Relaxed structures: amorphous Ta53Bi47 oxide

A learned potential made each cell by melting and quenching, and DFT then relaxed it at 0 K.

A cell of the glass, with its volume free (Bi16O69Ta18), relaxed in r2SCAN+rVV10:
103
Lattice="11.6417 0 0 0 11.6417 0 0 0 11.6417" pbc="T T T"
O 0.939 3.924 0.072
O 6.885 2.222 0.297
O 4.616 5.842 0.268
Bi 2.378 8.38 0.326
Bi 0.88 11.614 0.366
O 7.773 10.504 0.516
O 7.66 5.181 0.641
Bi 9.02 0.765 0.759
O 11.063 1.884 0.789
Ta 9.46 5.735 0.776
Bi 4.648 11.332 0.86
O 11.584 6.656 1.054
Ta 8.187 8.611 1.074
O 2.777 10.322 1.203
Bi 6.07 3.917 1.349
O 6.529 7.654 1.419
Ta 0.286 3.25 1.8
O 10.315 4.374 1.831
O 9.917 9.263 1.859
O 4.526 1.462 1.966
O 2.1 2.554 2.119
O 8.994 6.958 2.375
O 2.286 7.523 2.491
O 0.377 11.135 2.545
O 5.137 10.226 2.64
Ta 0.735 6.557 2.683
O 9.276 0.443 2.908
O 7.797 9.256 3.041
O 7.17 3.208 3.149
O 0.935 4.743 3.132
Ta 3.423 2.052 3.454
O 11.435 2.144 3.489
O 4.527 3.771 3.591
Ta 9.659 8.462 3.574
Ta 10.883 0.222 3.779
O 11.354 7.549 3.932
O 2.769 0.377 3.95
Ta 6.176 9.629 4.04
Bi 2.804 9.983 4.349
O 5.961 7.819 4.47
O 10.22 10.048 4.528
Ta 6.114 3.416 4.625
O 5.102 1.634 4.697
O 2.432 2.773 5.063
O 6.759 5.179 5.072
O 7.174 10.869 5.129
O 8.628 7.852 5.158
Bi 11.625 3.555 5.296
O 4.7 10.17 5.36
O 11.425 0.34 5.68
O 9.682 2.602 5.742
Ta 7.033 6.893 5.83
O 7.034 2.531 6.153
O 10.801 5.696 6.172
O 1.916 10.039 6.273
Bi 5.737 0.481 6.392
O 2.012 4.851 6.594
Bi 0.327 8.651 6.602
Bi 8.63 10.052 6.677
O 4.556 3.651 6.79
O 5.372 6.603 6.847
Ta 2.832 2.91 6.925
O 6.877 8.675 6.995
O 0.762 2.405 7.076
O 7.982 0.443 7.274
O 3.293 1.107 7.293
Ta 8.679 2.283 7.255
O 8.136 6.068 7.283
Ta 0.073 0.589 7.565
Ta 9.97 5.808 7.758
O 1.704 7.523 7.837
O 11.344 10.249 7.978
O 9.771 3.862 8.103
Bi 5.017 8.375 8.082
O 10.151 1.259 8.249
Ta 1.946 5.705 8.208
O 10.447 7.582 8.225
Bi 5.602 4.979 8.37
O 7.504 2.994 8.755
O 2.42 3.53 8.888
O 0.202 5.29 8.928
O 3.636 5.84 8.992
O 8.816 9.869 9
O 1.204 0.627 9.086
O 5.86 10.216 9.126
Bi 3.256 11.611 9.146
O 5.197 1.126 9.155
O 5.949 6.972 9.489
Bi 11.177 3.476 9.935
Ta 6.49 2.099 10.032
Bi 10.796 9.208 9.991
Ta 7.414 10.32 10.104
O 7.722 0.568 10.203
O 5.289 3.619 10.328
O 9.919 4.945 10.738
O 1.24 9.771 10.717
O 7.22 8.575 10.899
O 3.16 1.159 10.972
Bi 3.117 3.363 10.968
O 4.385 8.668 11.204
O 10.475 11.078 11.28
Ta 5.618 7.272 11.407
O 9.311 7.522 11.558

A cell of the glass, with its volume free (Bi16O69Ta18), relaxed in r2SCAN+rVV10:
103
Lattice="11.5716 0 0 0 11.5716 0 0 0 11.5716" pbc="T T T"
Bi 1.915 4.185 0.189
O 1.365 8.011 0.229
O 5.315 7.294 0.311
O 8.52 7.759 0.338
O 8.261 0.648 0.409
O 0.012 0.385 0.461
Bi 10.745 7.318 0.487
Ta 3.154 7.677 0.472
O 3.573 2.98 0.57
O 2.577 0.233 1.031
O 6.033 2.182 0.951
Ta 9.925 11.143 0.97
O 2.994 5.794 1.214
Ta 4.163 1.121 1.38
Bi 5.419 4.306 1.438
O 10.59 9.233 1.378
Ta 10.276 3.367 1.456
Bi 6.962 8.173 1.686
O 0.615 3.22 1.778
O 10.233 5.276 1.878
O 9.954 1.498 2.092
O 6.883 5.976 2.146
O 3.627 8.406 2.145
O 5.177 11.327 2.213
O 8.393 3.491 2.259
O 8.628 10.531 2.443
Bi 0.95 0.953 2.805
Bi 7.728 1.446 2.817
O 11.104 10.953 2.971
O 3.77 1.898 3.071
O 8.748 7.914 3.296
Bi 8.575 5.461 3.378
Ta 9.972 9.422 3.396
Bi 4.265 9.868 3.65
O 11.53 8.18 3.678
O 6.134 3.015 3.761
Bi 3.392 6.158 3.849
O 2.561 11.128 3.975
O 3.187 3.975 4.48
O 2.787 8.215 4.629
Ta 4.606 2.69 4.727
O 0.099 1.707 4.815
O 1.351 6.106 4.772
O 8.508 1.14 4.863
O 9.761 3.748 5.1
O 5.017 6.02 5.217
Ta 1.013 7.997 5.169
O 9.852 9.699 5.26
O 4.596 1.003 5.647
Ta 9.987 1.829 5.711
Bi 1.177 4.053 5.683
O 7.652 5.244 5.651
O 0.909 9.913 5.818
O 4.026 9.881 6.081
Bi 2.55 11.449 6.101
Bi 8.139 8.421 6.199
O 5.279 3.603 6.346
Ta 6.002 5.325 6.682
O 10.504 0.315 6.841
Ta 9.204 4.615 6.825
O 11.144 5.194 6.791
O 2.544 5.125 6.925
O 0.022 7.9 6.908
O 6.6 9.948 6.918
O 6.156 7.431 6.964
O 2.252 2.369 7.058
O 9.187 6.712 7.158
Ta 10.999 10.115 7.161
O 9.438 2.747 7.335
Ta 4.962 8.895 7.426
Bi 6.115 0.554 7.508
O 3.359 7.747 7.643
O 9.351 9.341 7.796
O 7.512 4.597 7.977
Ta 10.86 6.634 8.281
O 4.932 5.636 8.411
Ta 2.87 6.078 8.453
O 4.591 10.671 8.465
O 0.473 10.385 8.628
O 4.722 1.857 8.65
Ta 2.987 2.44 8.751
O 9.965 4.986 8.843
O 1.052 6.338 8.99
O 5.439 8.475 9.334
O 2.812 4.185 9.475
O 6.821 11.383 9.549
O 7.352 6.693 9.737
O 2.02 1.277 9.832
O 10.299 7.627 9.838
O 7.417 2.502 9.853
Bi 8.38 8.94 9.98
Bi 8.258 4.537 10.1
Ta 5.574 6.471 10.157
O 3.494 6.738 10.269
Ta 5.155 10.187 10.365
Bi 1.419 10.967 10.737
O 9.716 10.404 10.836
Ta 6.838 1.188 10.933
O 5.838 4.756 10.969
O 4.901 0.44 11.102
O 3.594 9.465 11.123
O 10.09 3.406 11.248
O 6.566 9.708 11.48

A cell of the glass, with its volume free (Bi16O69Ta18), relaxed in r2SCAN+rVV10:
103
Lattice="11.5356 0 0 0 11.5356 0 0 0 11.5356" pbc="T T T"
Ta 10.928 3.129 0.166
Bi 8.203 9.602 0.336
O 3.277 9.913 0.328
O 4.483 3.207 0.435
O 7.764 0.259 0.673
O 0.628 10.669 0.761
Bi 5.612 0.753 0.939
Ta 8.406 4.836 0.946
O 5.785 9.932 0.926
O 10.071 8.673 1.167
O 0.866 2.959 1.337
O 2.746 0.975 1.435
O 4.617 7.535 1.375
O 9.439 3.266 1.461
Bi 4.24 5.369 1.646
O 2.048 5.678 1.574
O 8.799 6.434 1.688
Ta 2.258 10.614 1.717
O 6.952 4.463 2.071
O 7.935 8.854 2.546
O 2.181 8.905 2.616
O 11.201 6.711 2.725
O 9.416 11.106 2.726
Bi 8.206 1.258 2.794
Ta 9.585 7.831 2.93
Ta 1.187 5.732 3.25
Bi 5.933 9.184 3.244
O 6.424 11.399 3.218
O 3.764 10.991 3.328
Bi 1.261 2.219 3.395
O 5.644 2.351 3.414
O 1.068 11.212 3.449
O 10.778 1.555 3.875
O 0.393 4.179 3.873
O 3.003 4.941 3.924
O 10.702 9.094 3.931
Ta 10.776 11.03 4.002
O 5.417 5.974 4.056
Ta 4.813 0.814 4.184
Bi 6.74 4.238 4.23
O 8.655 6.825 4.307
O 1.791 6.953 4.695
Bi 2.096 9.168 4.669
O 3.442 1.845 4.983
Ta 3.804 6.329 5.002
O 4.019 8.23 5.01
O 8.096 1.24 5.063
O 6.895 8.769 5.244
O 5.521 0.176 5.795
O 10.35 11.181 5.814
O 8.674 3.875 5.97
Ta 7.913 7.472 6.011
Bi 10.234 2.275 6.185
O 7.006 5.721 6.34
O 9.613 8.124 6.42
O 5.913 3.134 6.498
Ta 7.222 0.682 6.649
O 1.079 1.499 6.594
O 3.888 5.631 6.69
Bi 3.68 2.963 6.862
O 0.888 10.068 7.132
O 8.032 10.693 7.161
Ta 7.436 4.125 7.388
O 11.05 3.901 7.527
O 8.379 1.995 7.593
Bi 10.032 9.885 7.587
Ta 1.43 0.251 7.89
O 3.316 1.162 7.973
O 7.457 7.763 7.981
O 6.094 0.685 8.327
O 3.05 10.326 8.293
O 8.707 5.237 8.549
Bi 1.878 8.533 8.547
O 11.128 0.303 8.625
O 5.999 5.514 8.845
Bi 3.845 5.824 9.049
Ta 4.559 11.404 9.015
O 6.89 3.189 9.072
Ta 10.613 4.655 9.114
O 4.197 3.572 9.25
O 11.489 6.307 9.185
Ta 7.543 6.78 9.544
O 1.61 0.452 9.929
Bi 8.176 1.532 9.942
O 0.478 9.263 9.933
O 5.306 9.953 9.851
O 3.479 7.915 10.046
O 9.521 3.174 10.116
O 0.487 3.693 10.202
O 9.14 7.434 10.326
O 9.644 10.531 10.37
Ta 5.696 3.871 10.495
O 4.37 0.877 10.58
Ta 11.405 11.149 10.58
O 6.406 7.767 10.69
O 7.327 5.133 10.94
O 4.673 5.53 11.04
Bi 2.64 2.222 11.168
Bi 11.098 7.273 11.267
O 10.766 1.262 11.389
O 6.789 2.476 11.409
O 10.265 5.12 11.443
Ta 4.748 8.649 11.381

A cell of the glass, with its volume free (Bi15O65Ta17), relaxed in r2SCAN+rVV10:
97
Lattice="11.3075 0 0 0 11.3075 0 0 0 11.3075" pbc="T T T"
O 10.688 9.151 0.166
Ta 5.7 11.047 0.331
O 4.265 1.069 0.387
O 10.669 3.079 0.41
O 3.768 4.891 0.418
O 8.892 1.053 0.655
Ta 0.743 10.743 0.73
O 9.278 6.567 0.752
Bi 8.381 4.565 0.955
O 1.577 1.145 1.22
Bi 3.348 8.538 1.211
O 6.557 3.094 1.637
O 2.3 6.354 1.665
O 4.612 10.147 1.695
O 6.612 0.399 1.924
O 1.681 9.573 1.945
Bi 8.734 10.545 1.886
O 3.871 3.022 2.001
O 10.798 11.227 2.1
Bi 0.041 6.142 2.354
Bi 3.315 1.011 2.548
Bi 11.306 2.296 2.511
Ta 3.259 4.755 2.506
O 1.334 4.264 2.58
O 4.827 5.968 2.606
O 7.597 5.634 2.709
O 6.592 8.381 2.827
O 9.981 4.386 3.018
Ta 6.904 1.968 3.187
O 3.555 8.263 3.408
Ta 6.248 6.719 3.524
O 8.365 0.708 3.659
O 1.727 1.795 3.864
O 9.578 9.596 4.048
O 9.629 6.819 4.109
O 0.817 7.364 4.082
O 5.418 1.645 4.167
O 7.759 3.339 4.233
Bi 5.399 9.779 4.243
O 3.487 4.57 4.363
Ta 8.832 4.995 4.452
Ta 2.479 8.348 4.962
Ta 10.589 8.336 4.995
O 7.206 5.939 5.148
O 5.563 7.744 5.194
O 10.559 0.821 5.296
O 0.895 9.442 5.298
O 7.242 9.934 5.365
Ta 8.89 11.144 5.402
Bi 1.288 0.556 5.691
Bi 1.739 4.642 5.689
O 3.524 9.695 5.728
O 9.795 4.772 6.03
O 2.587 6.863 6.114
O 10.341 7.301 6.549
Bi 7.386 7.861 6.494
O 7.989 0.868 6.639
O 1.436 2.568 6.629
Bi 5.371 3.269 6.625
O 9.763 9.807 6.553
O 3.2 4.353 7.316
O 7.433 3.14 7.597
O 0.575 4.882 7.735
O 8.168 5.991 7.728
O 5.442 1.528 7.789
Ta 10.232 5.819 7.797
Bi 4.141 6.373 7.834
O 1.042 11.002 7.923
O 5.673 4.78 8.266
O 6.063 7.852 8.289
O 7.093 10.474 8.414
Ta 7.308 1.289 8.489
Ta 1.408 3.084 8.517
Bi 10.497 10.238 8.659
Ta 7.617 4.578 8.938
O 9.144 0.622 8.958
O 11.091 2.485 9.024
O 10.864 7.268 8.953
Bi 2.962 11.034 8.964
O 2.62 1.807 9.194
O 9.525 4.985 9.435
Ta 6.793 9.12 9.577
O 3.08 6.863 9.701
O 8.187 2.762 9.824
O 8.487 8.166 9.79
O 1.777 4.272 10.024
O 6.36 0.973 10.21
O 5.053 9.666 10.319
O 11.103 0.312 10.547
Ta 9.852 1.834 10.556
O 6.918 5.038 10.645
Ta 10.116 7.546 10.699
O 2.145 10.186 10.72
Ta 2.237 5.786 10.939
Bi 5.062 3.071 11.289
O 0.486 6.546 11.257
O 7.327 9.949 11.304

A cell of the glass, with its volume free (Bi16O69Ta18), relaxed in r2SCAN+rVV10:
103
Lattice="11.5461 0 0 0 11.5461 0 0 0 11.5461" pbc="T T T"
Ta 11.305 0.406 0.167
Bi 10.858 5.75 0.245
O 11.442 7.875 0.218
O 1.315 4.961 0.446
O 6.56 6.969 0.427
O 7.208 1.213 0.481
Ta 9.782 8.971 0.588
O 1.311 1.463 0.745
O 5.64 4.223 0.657
O 7.907 9.29 0.682
O 4.339 8.356 0.849
Bi 2.726 6.687 1.019
O 10.216 1.633 1.231
O 5.729 10.495 1.22
O 4.313 0.916 1.443
Ta 6.221 8.648 1.359
Ta 2.951 2.132 1.468
O 10.741 10.598 1.526
Ta 6.366 0.663 2.009
O 2.684 10.291 1.982
O 10.458 5.533 2.322
O 3.495 3.629 2.447
O 9.883 8.445 2.401
Ta 5.691 4.286 2.572
O 4.253 5.955 2.588
O 7.285 5.107 2.716
O 6.149 2.447 2.757
O 7.893 0.2 3.089
O 6.553 8.319 3.127
O 2.505 1.303 3.313
Bi 9.882 1.792 3.287
O 1.44 5.736 3.295
Bi 11.504 9.857 3.413
Bi 8.797 6.581 3.462
Ta 3.396 11.059 3.537
O 5.209 11.376 3.717
O 0.108 3.067 3.823
O 11.423 0.469 3.908
Ta 3.061 5.029 3.972
Ta 11.304 4.976 4.178
O 5.067 4.381 4.474
O 9.487 4.667 4.497
O 3.348 9.394 4.539
O 10.859 6.944 4.672
Bi 7.694 10.213 4.743
O 2.265 3.574 4.793
O 9.85 9.644 4.811
Ta 1.455 1.8 5.043
Bi 4.868 7.709 5.117
O 2.082 11.357 5.14
O 3.331 6.145 5.457
O 8.587 7.209 5.839
O 0.682 9.119 5.847
O 0.293 4.843 6.066
Ta 10.477 8.238 6.132
O 0.058 1.833 6.354
O 2.803 1.903 6.386
O 6.33 9.162 6.4
Ta 2.373 9.818 6.398
O 8.137 11.541 6.368
Bi 7.791 2.222 6.469
Bi 5.012 4.364 6.661
O 5.9 6.499 6.689
O 5.669 2.177 6.832
O 3.693 8.446 6.889
O 7.209 4.401 6.993
O 4.023 10.973 6.998
Ta 7.767 6.26 7.232
O 11.426 7.232 7.468
O 9.447 9.061 7.457
Ta 11.329 5.315 7.787
Ta 5.288 9.759 7.836
O 9.438 5.474 7.925
Bi 3.963 1.388 8.055
O 10.851 11.292 8.114
O 1.893 10.02 8.17
Ta 11.373 1.552 8.27
O 8.819 1.815 8.304
Bi 8.746 10.854 8.416
O 11.221 3.533 8.597
O 6.194 11.107 8.635
O 1.575 1.487 8.785
O 7.634 7.289 8.808
O 3.684 3.802 8.914
O 1.213 5.651 9.055
Bi 3.533 7 9.107
O 4.912 8.673 9.361
O 5.916 5.533 9.595
Bi 0.487 9.193 9.64
O 6.209 2.778 9.822
Bi 1.705 3.736 10.094
O 10.742 1.411 10.222
Ta 4.979 4.05 10.429
Bi 8.25 2.478 10.493
Ta 7.529 6.346 10.509
O 2.398 8.27 10.473
O 8.358 4.713 10.811
O 10.167 10.356 10.761
O 3.678 5.722 10.894
O 1.215 10.705 11.006
O 9.084 7.348 11.102
O 3.5 2.908 11.327
Bi 3.449 10.117 11.469
